Relaxed structures from a DFT study of a vacancy of Zn in InGaZnO4 (P2/m)

They can include metastable forms and reference structures, such as a clean host or a free molecule. Learned potentials proposed many of the starting structures, and made any amorphous part.

A periodic cell (Ga24In24O96Zn23, charge +1, net moment 1 μB), relaxed in HSE06:
167
Lattice="-6.6269 -7.6318 8.5523 -6.6422 7.5823 -8.6074 -3.3892 -9.5682 -8.6349" pbc="T T T"
O -9.91 -1.968 -14.859
Ga -8.39 -2.916 -14.553
O -13.375 -5.805 -12.818
O -6.729 -5.757 -12.794
O -11.644 -2.922 -12.753
O -9.991 -0.067 -12.832
O -9.959 -5.758 -12.692
O -8.313 -2.951 -12.704
O -8.301 2.825 -12.637
In -11.673 -4.817 -11.751
In -10.026 -1.96 -11.725
In -8.349 0.877 -11.71
In -8.364 -4.836 -11.578
In -6.683 -1.944 -11.569
O -11.69 -6.724 -10.721
O -8.391 -1.018 -10.659
O -8.36 -6.748 -10.552
O -10.036 -3.855 -10.554
O -6.702 -3.88 -10.628
Ga -13.292 -9.53 -8.711
Zn -5.011 -6.758 -8.681
Zn -11.666 -6.689 -8.734
Zn -8.35 -1.009 -8.677
Ga -6.711 -9.607 -8.613
Ga -8.37 -6.742 -8.599
Ga -10.036 -3.876 -8.612
Zn -6.684 -3.872 -8.638
Ga -5.024 -0.999 -8.569
Ga -6.696 1.824 -8.585
O -13.38 -7.686 -8.497
O -6.758 -7.717 -8.454
O -8.424 -4.851 -8.443
O -10.086 -1.985 -8.379
O -6.758 3.705 -8.42
O -9.99 -7.643 -8.323
O -11.648 -4.773 -8.291
O -4.976 -4.791 -8.293
O -6.633 -1.917 -8.305
O -8.299 0.924 -8.26
O -13.501 -9.682 -6.661
O -14.979 -6.754 -6.465
O -8.397 -6.745 -6.48
O -10.035 -3.911 -6.456
O -6.773 -9.58 -6.434
O -9.991 -9.545 -6.374
O -3.395 -3.89 -6.44
O -5.056 -1.012 -6.439
O -6.694 1.841 -6.423
O -8.348 4.652 -6.399
O -4.924 4.837 -6.432
Ga -3.333 -7.671 -6.266
O -11.618 -6.693 -6.349
O -4.976 -6.684 -6.31
O -13.246 -3.801 -6.265
O -6.614 -3.823 -6.35
O -11.677 -1.038 -6.293
O -8.252 -0.967 -6.326
O -9.94 1.867 -6.266
Ga -8.357 -10.51 -6.182
Zn -5.006 -10.502 -6.233
Ga -10.002 -7.662 -6.171
Ga -4.997 -4.813 -6.152
Zn -11.717 -10.519 -6.116
Zn -13.325 -7.708 -6.105
Zn -6.681 -7.661 -6.088
Ga -11.647 -4.807 -6.14
Zn -8.328 -4.816 -6.062
Zn -9.96 -1.972 -6.1
Zn -3.357 -1.955 -6.082
Ga -6.648 -1.943 -6.133
Ga -8.303 0.918 -6.129
Zn -4.986 0.922 -6.031
Zn -6.647 3.778 -6.032
O -8.376 -10.517 -4.235
O -9.998 -7.668 -4.225
O -11.642 -4.813 -4.187
O -5.018 -4.795 -4.198
O -6.644 -1.958 -4.188
O -8.308 0.916 -4.185
O -10.009 -13.277 -4.148
O -11.689 -10.488 -4.129
O -13.283 -7.716 -4.118
O -6.667 -7.64 -4.099
O -8.287 -4.812 -4.079
O -9.872 -1.998 -4.095
O -3.393 -1.971 -4.09
O -13.287 -1.882 -4.06
O -4.946 0.933 -4.045
O -11.699 0.866 -3.946
In -6.678 -9.569 -3.17
In -11.495 -1.076 -3.162
In -11.689 -12.398 -3.118
In -8.346 -12.383 -3.095
In -10.007 -9.568 -3.121
In -11.649 -6.733 -3.109
In -8.322 -6.73 -3.094
In -5.002 -6.713 -3.142
In -9.945 -3.901 -3.069
In -6.651 -3.864 -3.065
In -3.368 -3.873 -3.052
In -1.797 -1.053 -3.117
In -8.26 -1.002 -3.085
In -9.951 1.884 -3.064
In -6.635 1.884 -3.072
In -13.292 -3.886 -3.043
In -5.009 -0.991 -3.047
In -3.321 1.889 -3.019
O -11.675 -14.35 -2.14
O -6.693 -11.452 -2.113
O -8.345 -8.645 -2.104
O -9.99 -5.808 -2.077
O -3.383 -5.783 -2.07
O -11.604 -2.936 -2.06
O -6.656 -0.03 -2.064
O -8.375 -14.309 -2.01
O -10.016 -11.459 -1.985
O -11.63 -8.62 -1.961
O -5.029 -8.606 -1.986
O -13.301 -5.808 -1.978
O -6.653 -5.771 -1.955
O -5.022 -2.909 -2.043
O -9.893 -0.036 -1.996
O -3.299 -0.041 -1.953
O -8.295 -2.911 -1.94
O -1.699 -2.866 -1.94
O -12.525 -0.516 -1.102
Zn -6.682 -11.432 -0.134
Zn -8.317 -8.624 -0.14
Ga -5.032 -8.606 -0.081
Zn -9.955 -5.798 -0.101
Zn -3.359 -5.76 -0.093
Zn -11.66 -3.047 -0.074
Zn -4.981 -2.88 -0.056
O -11.724 -0.857 -0.131
Zn -6.638 -0.011 -0.077
Ga -8.381 -14.315 -0.043
Ga -10.007 -11.494 -0.035
Ga -6.665 -5.77 -0.039
Ga -8.321 -2.909 -0.008
Ga -1.721 -2.864 0.022
O -8.371 -12.425 0.144
O -10.026 -9.599 0.194
O -5.076 -6.753 0.236
O -11.686 -6.743 0.187
O -6.714 -3.901 0.222
O -8.367 -1.015 0.169
O -9.943 -15.186 0.299
O -6.61 -9.503 0.346
O -8.246 -6.701 0.341
O -9.917 -3.859 0.299
O -3.296 -3.847 0.327
O -1.825 -1.057 0.271
O -4.954 -0.934 0.306
O -8.36 -2.885 2.128
O -6.685 -5.757 2.257
O -9.865 -5.723 2.323
O -4.913 -2.826 2.251
O -8.249 -8.573 2.369
Zn -8.312 -12.415 2.53
Ga -6.631 -9.52 2.486
Ga -8.262 -6.698 2.479
Ga -9.938 -3.827 2.459
Zn -6.635 -3.795 2.491
Ga -3.313 -3.821 2.472
Zn -4.995 -6.693 2.578
O -8.204 -6.746 4.523
In -6.628 -5.568 5.446

A periodic cell (Ga24In24O96Zn23, charge -1, net moment 1 μB), relaxed in HSE06:
167
Lattice="-6.6269 -7.6318 8.5523 -6.6422 7.5823 -8.6074 -3.3892 -9.5682 -8.6349" pbc="T T T"
O -9.937 -1.933 -14.753
O -13.366 -5.822 -12.824
O -6.693 -5.79 -12.794
O -8.304 -2.952 -12.829
O -11.679 -2.94 -12.758
O -10.002 -5.789 -12.696
O -8.307 2.828 -12.66
In -9.998 -1.97 -11.866
In -11.677 -4.828 -11.738
In -8.358 -4.816 -11.71
In -6.699 -1.966 -11.694
In -8.349 0.889 -11.699
O -11.704 -6.74 -10.707
O -6.717 -3.877 -10.67
O -8.389 -1.037 -10.715
O -8.366 -6.723 -10.575
O -10.016 -3.856 -10.608
Zn -5.021 -6.753 -8.672
Zn -11.68 -6.728 -8.716
Ga -10.023 -3.873 -8.678
Zn -6.691 -3.863 -8.69
Zn -8.349 -1.013 -8.74
Ga -13.367 -9.617 -8.636
Ga -8.372 -6.733 -8.63
Ga -5.035 -1.007 -8.594
Ga -6.692 1.848 -8.59
O -13.382 -7.726 -8.48
O -6.77 -7.712 -8.444
O -8.42 -4.846 -8.435
O -10.063 -1.997 -8.409
O -6.731 3.724 -8.407
O -9.974 -7.65 -8.332
O -11.615 -4.785 -8.326
O -4.989 -4.775 -8.295
O -6.644 -1.918 -8.3
O -8.291 0.914 -8.292
O -13.34 -9.592 -6.461
O -14.974 -6.753 -6.458
O -8.394 -6.737 -6.471
O -6.761 -9.58 -6.444
O -9.953 -9.54 -6.359
O -11.589 -6.679 -6.365
O -10.033 -3.891 -6.447
O -3.403 -3.877 -6.435
O -11.682 -1.036 -6.411
O -5.058 -1.019 -6.437
O -6.709 1.826 -6.436
O -8.349 4.661 -6.411
Ga -14.977 -10.536 -6.313
Ga -3.339 -7.655 -6.26
O -4.992 -6.666 -6.313
O -13.235 -3.819 -6.328
O -6.621 -3.815 -6.341
O -8.265 -0.968 -6.322
O -9.933 1.867 -6.308
O -4.928 4.736 -6.285
Ga -8.34 -10.517 -6.171
Zn -4.99 -10.495 -6.241
Ga -9.987 -7.662 -6.162
Ga -11.628 -4.803 -6.152
Zn -11.67 -10.537 -6.097
Zn -13.3 -7.679 -6.084
Zn -6.686 -7.659 -6.079
Zn -8.335 -4.807 -6.072
Ga -5.008 -4.799 -6.146
Zn -9.977 -1.961 -6.083
Ga -6.658 -1.938 -6.138
Zn -3.349 -1.941 -6.06
Ga -8.31 0.909 -6.13
Zn -4.995 0.92 -6.045
Zn -6.642 3.772 -6.048
O -8.362 -10.53 -4.222
O -9.996 -7.67 -4.215
O -3.36 -7.594 -4.223
O -11.644 -4.82 -4.203
O -5.02 -4.781 -4.193
O -13.292 -1.932 -4.163
O -6.66 -1.946 -4.189
O -8.321 0.912 -4.184
O -9.999 -13.358 -4.116
O -11.63 -10.527 -4.106
O -13.272 -7.666 -4.097
O -6.669 -7.641 -4.089
O -8.299 -4.802 -4.08
O -9.931 -1.96 -4.082
O -3.345 -1.929 -4.071
O -4.968 0.939 -4.06
O -11.658 0.882 -4.019
In -11.676 -12.432 -3.107
In -8.347 -12.418 -3.102
In -9.997 -9.578 -3.099
In -6.67 -9.572 -3.135
In -11.647 -6.729 -3.087
In -8.326 -6.721 -3.085
In -5.004 -6.706 -3.112
In -13.299 -3.879 -3.078
In -9.969 -3.877 -3.081
In -6.66 -3.852 -3.067
In -3.356 -3.846 -3.063
In -11.572 -1.046 -3.061
In -8.3 -0.996 -3.07
In -5.006 -0.981 -3.063
In -6.644 1.881 -3.06
In -1.731 -1.002 -3.035
In -9.962 1.864 -3.047
In -3.329 1.89 -3.037
O -11.703 -14.353 -2.116
O -6.701 -11.477 -2.108
O -8.346 -8.642 -2.096
O -9.997 -5.791 -2.082
O -3.376 -5.754 -2.068
O -11.642 -2.943 -2.084
O -5.022 -2.896 -2.057
O -6.668 -0.035 -2.069
O -8.358 -14.32 -1.989
O -9.999 -11.483 -1.977
O -11.647 -8.637 -1.979
O -5.002 -8.618 -2.005
O -13.306 -5.787 -1.98
O -6.658 -5.758 -1.959
O -8.309 -2.905 -1.951
O -9.951 -0.049 -1.964
O -1.695 -2.884 -1.94
O -3.342 -0.02 -1.948
Zn -6.675 -11.455 -0.125
Zn -8.32 -8.623 -0.115
Ga -5.02 -8.615 -0.081
Zn -9.973 -5.769 -0.096
Zn -3.352 -5.751 -0.089
Zn -11.647 -2.878 -0.085
Zn -4.985 -2.88 -0.067
Zn -6.643 -0.022 -0.075
Ga -8.364 -14.346 -0.028
Ga -10.006 -11.501 -0.034
Ga -6.67 -5.763 -0.021
Ga -8.329 -2.9 -0.003
Ga -1.7 -2.866 0.018
Ga -3.324 -0.035 0.013
O -8.374 -12.44 0.162
O -10.042 -9.607 0.173
O -11.696 -6.754 0.166
O -5.067 -6.748 0.185
O -6.711 -3.885 0.197
O -8.342 -1.019 0.179
O -1.81 -1.048 0.241
O -9.952 -15.167 0.318
O -6.607 -9.522 0.289
O -8.262 -6.69 0.297
O -9.918 -3.844 0.293
O -3.294 -3.831 0.324
O -11.482 -1.017 0.346
O -4.949 -0.941 0.312
O -8.343 -2.91 2.146
O -6.685 -5.77 2.171
O -8.246 -8.577 2.272
O -9.885 -5.735 2.272
O -4.917 -2.836 2.269
Ga -9.942 -3.84 2.445
Zn -8.312 -12.415 2.51
Ga -6.628 -9.531 2.474
Ga -8.276 -6.698 2.47
Zn -6.635 -3.822 2.529
Ga -3.308 -3.82 2.47
Zn -4.995 -6.698 2.571
O -8.264 -6.714 4.434
In -6.637 -5.664 5.549
O -6.665 -7.655 6.52

A periodic cell (Ga24In24O96Zn23), relaxed in HSE06:
167
Lattice="-6.6269 -7.6318 8.5523 -6.6422 7.5823 -8.6074 -3.3892 -9.5682 -8.6349" pbc="T T T"
O -9.943 -1.948 -14.823
Ga -8.415 -2.897 -14.572
O -13.373 -5.81 -12.824
O -6.729 -5.763 -12.801
O -10.003 -0.057 -12.814
O -9.96 -5.763 -12.701
O -11.656 -2.924 -12.743
O -8.326 -2.946 -12.709
O -8.302 2.823 -12.644
In -11.674 -4.824 -11.756
In -10.033 -1.958 -11.721
In -8.348 0.875 -11.714
In -8.364 -4.837 -11.598
In -6.687 -1.954 -11.586
O -11.685 -6.724 -10.725
O -8.388 -1.021 -10.661
O -8.355 -6.749 -10.558
O -10.034 -3.863 -10.559
O -6.701 -3.889 -10.636
Zn -5.032 -6.752 -8.675
Zn -11.684 -6.717 -8.738
Zn -8.349 -1.003 -8.681
Ga -6.725 -9.608 -8.609
Ga -8.378 -6.748 -8.607
Ga -10.037 -3.878 -8.619
Zn -6.688 -3.87 -8.648
Ga -5.022 -0.998 -8.575
Ga -6.681 1.848 -8.593
O -13.398 -7.704 -8.482
O -6.769 -7.718 -8.446
O -8.425 -4.856 -8.441
O -10.077 -1.991 -8.39
O -6.74 3.727 -8.411
O -9.992 -7.655 -8.334
O -11.645 -4.787 -8.298
O -4.985 -4.784 -8.286
O -6.632 -1.916 -8.304
O -8.285 0.932 -8.265
O -13.512 -9.683 -6.64
O -8.408 -6.749 -6.479
O -10.04 -3.906 -6.459
O -10.002 -9.554 -6.372
O -6.79 -9.578 -6.428
O -14.981 -6.754 -6.432
O -11.621 -6.709 -6.369
O -3.403 -3.883 -6.428
O -11.687 -1.034 -6.38
O -5.054 -1.012 -6.437
O -6.68 1.847 -6.437
O -8.35 4.653 -6.388
O -4.933 4.854 -6.413
Ga -3.347 -7.653 -6.254
O -5 -6.673 -6.284
O -13.245 -3.805 -6.286
O -6.621 -3.819 -6.349
O -8.256 -0.967 -6.33
O -9.935 1.865 -6.283
Ga -8.37 -10.516 -6.181
Zn -5.019 -10.5 -6.232
Ga -10.008 -7.673 -6.174
Ga -11.649 -4.821 -6.162
Zn -11.739 -10.522 -6.134
Zn -13.329 -7.723 -6.118
Zn -6.694 -7.661 -6.073
Zn -8.334 -4.817 -6.072
Ga -5.006 -4.806 -6.14
Zn -9.974 -1.965 -6.086
Ga -6.65 -1.94 -6.138
Zn -3.353 -1.949 -6.064
Ga -8.292 0.924 -6.145
Zn -6.637 3.787 -6.052
Zn -4.979 0.926 -6.038
O -8.38 -10.528 -4.232
O -9.999 -7.68 -4.229
O -11.642 -4.849 -4.222
O -5.02 -4.788 -4.186
O -6.638 -1.958 -4.194
O -8.28 0.926 -4.21
O -10.004 -13.331 -4.127
O -11.687 -10.504 -4.134
O -13.282 -7.723 -4.121
O -6.669 -7.647 -4.084
O -8.282 -4.817 -4.088
O -9.903 -1.977 -4.092
O -3.358 -1.954 -4.072
O -13.287 -1.901 -4.099
O -4.936 0.931 -4.051
O -11.678 0.875 -3.977
In -11.683 -12.419 -3.131
In -8.349 -12.4 -3.1
In -10.011 -9.58 -3.123
In -6.681 -9.574 -3.146
In -11.65 -6.741 -3.115
In -8.325 -6.735 -3.088
In -5.007 -6.711 -3.116
In -13.284 -3.898 -3.07
In -9.948 -3.907 -3.103
In -6.653 -3.861 -3.057
In -3.36 -3.866 -3.052
In -11.518 -1.074 -3.062
In -1.748 -1.05 -3.059
In -8.26 -0.998 -3.104
In -9.942 1.874 -3.081
In -6.629 1.881 -3.076
In -4.994 -0.99 -3.05
In -3.31 1.884 -3.031
O -11.677 -14.361 -2.13
O -6.698 -11.468 -2.111
O -8.355 -8.653 -2.101
O -9.989 -5.816 -2.091
O -3.376 -5.774 -2.066
O -11.597 -3.039 -2.1
O -6.643 -0.036 -2.073
O -8.355 -14.304 -1.994
O -10.019 -11.472 -1.986
O -11.635 -8.63 -1.966
O -5.031 -8.61 -1.968
O -13.303 -5.816 -1.984
O -6.66 -5.766 -1.951
O -8.3 -2.912 -1.953
O -5.017 -2.905 -2.043
O -9.816 -0.001 -2.017
O -1.689 -2.881 -1.935
O -3.294 -0.037 -1.945
O -12.524 -0.398 -1.348
O -11.728 -0.851 -0.21
Zn -6.686 -11.439 -0.13
Zn -8.326 -8.618 -0.13
Zn -9.967 -5.764 -0.116
Zn -3.357 -5.756 -0.087
Zn -11.674 -2.893 -0.123
Zn -4.988 -2.88 -0.054
Ga -10.003 0.002 -0.103
Zn -6.674 -0.026 -0.086
Ga -8.383 -14.325 -0.035
Ga -10.012 -11.499 -0.035
Ga -5.038 -8.607 -0.041
Ga -6.673 -5.764 -0.022
Ga -8.339 -2.902 -0.017
Ga -1.711 -2.865 0.024
O -8.377 -12.428 0.16
O -10.033 -9.605 0.189
O -11.68 -6.743 0.178
O -5.075 -6.74 0.215
O -6.726 -3.888 0.211
O -8.405 -1.016 0.176
O -9.964 -15.128 0.339
O -6.627 -9.514 0.324
O -8.266 -6.688 0.324
O -9.943 -3.832 0.307
O -3.296 -3.84 0.33
O -1.848 -1.065 0.282
O -4.972 -0.933 0.309
O -8.356 -2.894 2.142
O -6.686 -5.764 2.214
O -8.251 -8.566 2.337
O -9.862 -5.718 2.329
O -4.922 -2.834 2.256
Ga -9.952 -3.815 2.438
Zn -8.314 -12.414 2.521
Ga -6.636 -9.523 2.5
Ga -8.263 -6.695 2.485
Zn -6.642 -3.808 2.514
Ga -3.314 -3.823 2.467
Zn -4.996 -6.694 2.596
O -8.183 -6.756 4.53
In -6.599 -5.623 5.531

A periodic cell (Ga24In24O96Zn23, charge -1, net moment 1 μB), relaxed in HSE06:
167
Lattice="-6.6269 -7.6318 8.5523 -6.6422 7.5823 -8.6074 -3.3892 -9.5682 -8.6349" pbc="T T T"
O -9.943 -1.943 -14.822
Ga -8.408 -2.892 -14.598
O -13.369 -5.816 -12.828
O -6.744 -5.754 -12.818
O -10.003 -0.052 -12.812
O -9.969 -5.763 -12.707
O -11.66 -2.924 -12.741
O -8.329 -2.941 -12.723
O -8.299 2.822 -12.658
In -11.68 -4.827 -11.759
In -10.032 -1.957 -11.728
In -8.345 0.882 -11.718
In -8.366 -4.834 -11.615
In -6.684 -1.961 -11.602
O -11.69 -6.729 -10.725
O -8.381 -1.021 -10.671
O -8.369 -6.739 -10.559
O -10.032 -3.864 -10.568
O -6.703 -3.889 -10.642
Zn -11.677 -6.724 -8.739
Zn -5.042 -6.748 -8.674
Zn -6.684 -3.871 -8.655
Zn -8.344 -1.007 -8.692
Ga -6.738 -9.597 -8.606
Ga -8.38 -6.742 -8.61
Ga -10.03 -3.877 -8.628
Ga -5.019 -1.006 -8.578
Ga -6.687 1.847 -8.602
O -13.387 -7.709 -8.457
O -6.778 -7.708 -8.404
O -8.42 -4.854 -8.437
O -10.061 -1.997 -8.405
O -6.736 3.724 -8.396
O -9.986 -7.658 -8.33
O -11.628 -4.796 -8.307
O -4.984 -4.778 -8.27
O -6.63 -1.918 -8.298
O -8.288 0.926 -8.278
O -13.479 -9.681 -6.605
O -8.416 -6.738 -6.463
O -10.038 -3.898 -6.455
O -6.793 -9.578 -6.406
O -9.994 -9.549 -6.35
O -14.978 -6.759 -6.425
O -11.611 -6.709 -6.364
O -3.4 -3.864 -6.416
O -11.682 -1.034 -6.432
O -5.038 -1.019 -6.434
O -6.692 1.843 -6.446
O -8.352 4.657 -6.386
O -4.936 4.851 -6.405
O -5.001 -6.664 -6.266
O -13.238 -3.82 -6.322
O -6.622 -3.817 -6.341
O -8.255 -0.969 -6.327
O -9.933 1.865 -6.301
Ga -8.37 -10.524 -6.167
Zn -5.022 -10.497 -6.231
Ga -10.003 -7.673 -6.155
Ga -3.35 -7.647 -6.247
Ga -11.642 -4.823 -6.163
Zn -11.718 -10.535 -6.122
Zn -13.321 -7.721 -6.115
Zn -6.7 -7.655 -6.066
Zn -8.335 -4.81 -6.06
Ga -5.001 -4.795 -6.133
Zn -9.979 -1.958 -6.071
Ga -6.643 -1.938 -6.137
Ga -8.298 0.922 -6.147
Zn -4.989 0.926 -6.052
Zn -6.638 3.785 -6.059
Zn -3.327 -1.933 -6.013
O -8.384 -10.548 -4.217
O -9.996 -7.682 -4.211
O -11.636 -4.852 -4.226
O -5.007 -4.77 -4.181
O -6.628 -1.951 -4.195
O -13.264 -1.935 -4.151
O -8.283 0.925 -4.214
O -10.006 -13.415 -4.088
O -11.673 -10.523 -4.124
O -13.276 -7.719 -4.119
O -6.67 -7.644 -4.073
O -8.28 -4.811 -4.077
O -9.92 -1.962 -4.08
O -4.964 0.942 -4.071
O -3.283 -1.899 -4.029
O -11.643 0.87 -4.007
In -11.678 -12.447 -3.131
In -8.363 -12.44 -3.097
In -10.006 -9.59 -3.107
In -6.684 -9.58 -3.134
In -11.647 -6.738 -3.105
In -8.322 -6.731 -3.066
In -5.003 -6.7 -3.109
In -13.286 -3.885 -3.093
In -9.95 -3.895 -3.1
In -6.643 -3.852 -3.051
In -3.333 -3.829 -3.054
In -8.262 -0.994 -3.11
In -4.97 -0.977 -3.057
In -9.95 1.866 -3.084
In -6.638 1.881 -3.077
In -3.331 1.893 -3.059
In -11.555 -1.056 -3.034
In -1.652 -0.945 -2.954
O -11.731 -14.349 -2.111
O -6.706 -11.486 -2.114
O -8.353 -8.656 -2.092
O -9.993 -5.806 -2.083
O -3.366 -5.755 -2.075
O -11.604 -3.041 -2.101
O -6.641 -0.037 -2.076
O -8.349 -14.328 -1.978
O -10.019 -11.489 -1.982
O -11.639 -8.636 -1.971
O -5.022 -8.61 -1.974
O -13.305 -5.808 -1.991
O -6.653 -5.758 -1.95
O -8.293 -2.9 -1.96
O -5.006 -2.891 -2.047
O -9.805 0.001 -2.001
O -1.672 -2.886 -1.923
O -3.35 0.003 -1.92
O -12.489 -0.427 -1.245
Zn -6.68 -11.454 -0.131
Zn -8.32 -8.625 -0.106
Zn -9.977 -5.753 -0.099
Zn -3.355 -5.75 -0.096
Zn -11.665 -2.908 -0.126
Zn -4.988 -2.878 -0.056
O -11.637 -0.899 -0.118
Ga -9.963 -0.003 -0.088
Zn -6.657 -0.023 -0.094
Ga -8.379 -14.336 -0.035
Ga -10.01 -11.498 -0.031
Ga -5.028 -8.61 -0.037
Ga -6.666 -5.76 -0.008
Ga -8.32 -2.897 -0.022
Ga -1.708 -2.863 0.02
O -8.38 -12.435 0.17
O -10.038 -9.612 0.167
O -11.695 -6.754 0.162
O -5.062 -6.74 0.186
O -6.716 -3.878 0.189
O -8.372 -1.015 0.194
O -6.613 -9.531 0.291
O -8.27 -6.683 0.291
O -9.928 -3.807 0.289
O -3.297 -3.834 0.333
O -1.866 -1.063 0.288
O -4.974 -0.938 0.335
O -9.972 -15.115 0.352
O -6.684 -5.771 2.147
O -9.904 -5.698 2.232
O -8.341 -2.909 2.153
O -8.24 -8.57 2.258
O -4.932 -2.845 2.274
Ga -8.29 -6.684 2.45
Ga -9.955 -3.807 2.425
Zn -8.313 -12.414 2.508
Ga -6.631 -9.531 2.489
Ga -3.316 -3.824 2.465
Zn -5 -6.696 2.594
Zn -6.641 -3.838 2.562
O -8.31 -6.68 4.395
In -6.644 -5.753 5.617

A periodic cell (Ga24In24O96Zn23), relaxed in HSE06:
167
Lattice="-6.6269 -7.6318 8.5523 -6.6422 7.5823 -8.6074 -3.3892 -9.5682 -8.6349" pbc="T T T"
O -9.968 -1.946 -14.804
O -13.335 -5.795 -12.838
O -6.694 -5.78 -12.801
O -8.328 -2.933 -12.83
O -10.004 -0.034 -12.828
O -10.024 -5.772 -12.707
O -11.675 -2.936 -12.691
O -8.306 2.846 -12.65
In -9.987 -1.96 -11.788
In -11.672 -4.834 -11.673
In -8.36 -4.807 -11.727
In -6.697 -1.961 -11.701
In -8.347 0.892 -11.708
O -11.702 -6.752 -10.698
O -6.718 -3.872 -10.682
O -8.372 -1.023 -10.698
O -8.37 -6.713 -10.586
O -10.007 -3.858 -10.588
Zn -11.688 -6.731 -8.704
Zn -5.01 -6.735 -8.683
Zn -6.687 -3.858 -8.701
Zn -8.34 -1.014 -8.721
Ga -13.381 -9.614 -8.64
Ga -6.814 -9.534 -8.641
Ga -8.389 -6.706 -8.641
Ga -10.022 -3.868 -8.65
Ga -5.031 -1.013 -8.6
Ga -6.676 1.823 -8.596
Ga -8.334 4.599 -8.601
O -13.391 -7.725 -8.475
O -6.782 -7.677 -8.449
O -8.415 -4.836 -8.426
O -10.058 -1.992 -8.408
O -6.709 3.7 -8.399
O -9.973 -7.646 -8.332
O -11.617 -4.787 -8.328
O -4.987 -4.769 -8.303
O -6.636 -1.92 -8.296
O -8.285 0.918 -8.284
O -13.352 -9.594 -6.463
O -6.7 -9.623 -6.542
O -8.387 -6.746 -6.466
O -10.034 -3.892 -6.454
O -8.357 4.739 -6.504
O -9.939 -9.539 -6.362
O -14.987 -6.756 -6.449
O -11.59 -6.682 -6.368
O -3.403 -3.879 -6.431
O -11.679 -1.034 -6.425
O -5.056 -1.015 -6.43
O -6.705 1.835 -6.425
Ga -14.987 -10.534 -6.314
Ga -3.345 -7.658 -6.263
O -4.992 -6.668 -6.32
O -13.238 -3.822 -6.331
O -6.618 -3.816 -6.338
O -8.261 -0.966 -6.323
O -9.919 1.883 -6.302
O -4.931 4.743 -6.286
Ga -8.335 -10.52 -6.177
Ga -9.986 -7.66 -6.162
Ga -11.629 -4.806 -6.151
Zn -11.673 -10.532 -6.107
Zn -13.307 -7.679 -6.088
Zn -6.679 -7.661 -6.085
Zn -8.33 -4.808 -6.075
Ga -5.008 -4.797 -6.148
Zn -9.972 -1.96 -6.078
Ga -6.654 -1.939 -6.138
Zn -3.352 -1.943 -6.07
Ga -8.302 0.91 -6.127
Zn -6.64 3.78 -6.054
Zn -4.986 -10.49 -6.043
Zn -4.99 0.921 -6.041
O -8.326 -10.513 -4.241
O -9.995 -7.67 -4.218
O -11.641 -4.82 -4.205
O -5.02 -4.787 -4.193
O -13.284 -1.932 -4.17
O -6.659 -1.947 -4.187
O -8.315 0.913 -4.183
O -9.99 -13.346 -4.124
O -11.627 -10.521 -4.118
O -13.272 -7.661 -4.101
O -6.666 -7.668 -4.101
O -8.298 -4.803 -4.085
O -9.929 -1.96 -4.083
O -3.348 -1.931 -4.071
O -11.65 0.887 -4.029
O -4.953 0.936 -4.05
In -11.672 -12.423 -3.115
In -8.34 -12.411 -3.111
In -9.996 -9.574 -3.112
In -6.675 -9.563 -3.073
In -11.645 -6.729 -3.088
In -8.325 -6.721 -3.098
In -5.004 -6.71 -3.121
In -13.287 -3.877 -3.084
In -9.965 -3.877 -3.082
In -6.662 -3.854 -3.07
In -3.362 -3.848 -3.067
In -11.564 -1.04 -3.063
In -8.298 -0.996 -3.069
In -5.01 -0.984 -3.067
In -1.723 -0.995 -3.106
In -9.957 1.866 -3.06
In -6.642 1.884 -3.069
In -3.322 1.904 -3.045
O -11.697 -14.347 -2.125
O -6.71 -11.478 -2.088
O -8.356 -8.634 -2.091
O -9.994 -5.79 -2.086
O -3.372 -5.754 -2.075
O -11.643 -2.938 -2.086
O -5.017 -2.895 -2.058
O -6.662 -0.032 -2.071
O -8.348 -14.314 -2.002
O -9.99 -11.474 -1.989
O -11.644 -8.638 -1.984
O -5.004 -8.608 -1.98
O -13.305 -5.783 -1.982
O -6.656 -5.766 -1.965
O -8.307 -2.904 -1.951
O -9.95 -0.045 -1.966
O -1.684 -2.847 -1.915
O -3.31 -0.025 -1.929
Zn -6.683 -11.461 -0.1
Zn -8.328 -8.619 -0.112
Zn -9.97 -5.768 -0.102
Zn -3.355 -5.778 -0.098
Zn -11.631 -2.875 -0.092
Zn -4.999 -2.888 -0.076
Zn -6.675 -0.012 -0.082
Ga -8.369 -14.347 -0.038
Ga -10.003 -11.5 -0.042
Ga -5.021 -8.612 -0.047
Ga -6.67 -5.763 -0.028
Ga -8.331 -2.899 -0.005
O -1.839 -1.061 0.145
O -8.382 -12.447 0.164
O -10.04 -9.609 0.178
O -11.687 -6.763 0.167
O -5.068 -6.742 0.196
O -6.714 -3.886 0.192
O -8.355 -1.016 0.182
O -9.954 -15.176 0.307
O -6.617 -9.52 0.295
O -8.261 -6.689 0.303
O -3.306 -3.851 0.316
O -9.919 -3.845 0.294
O -11.501 -1.011 0.337
O -4.974 -0.941 0.302
O -8.342 -2.906 2.139
O -6.683 -5.765 2.172
O -8.248 -8.574 2.29
O -9.887 -5.731 2.273
O -4.911 -2.831 2.251
Ga -9.942 -3.836 2.438
Zn -8.318 -12.417 2.512
Ga -6.629 -9.531 2.461
Ga -8.275 -6.692 2.454
Zn -6.638 -3.821 2.522
Ga -3.308 -3.81 2.469
Zn -4.99 -6.69 2.564
O -8.262 -6.704 4.429
In -6.628 -5.655 5.536
O -6.67 -7.652 6.51
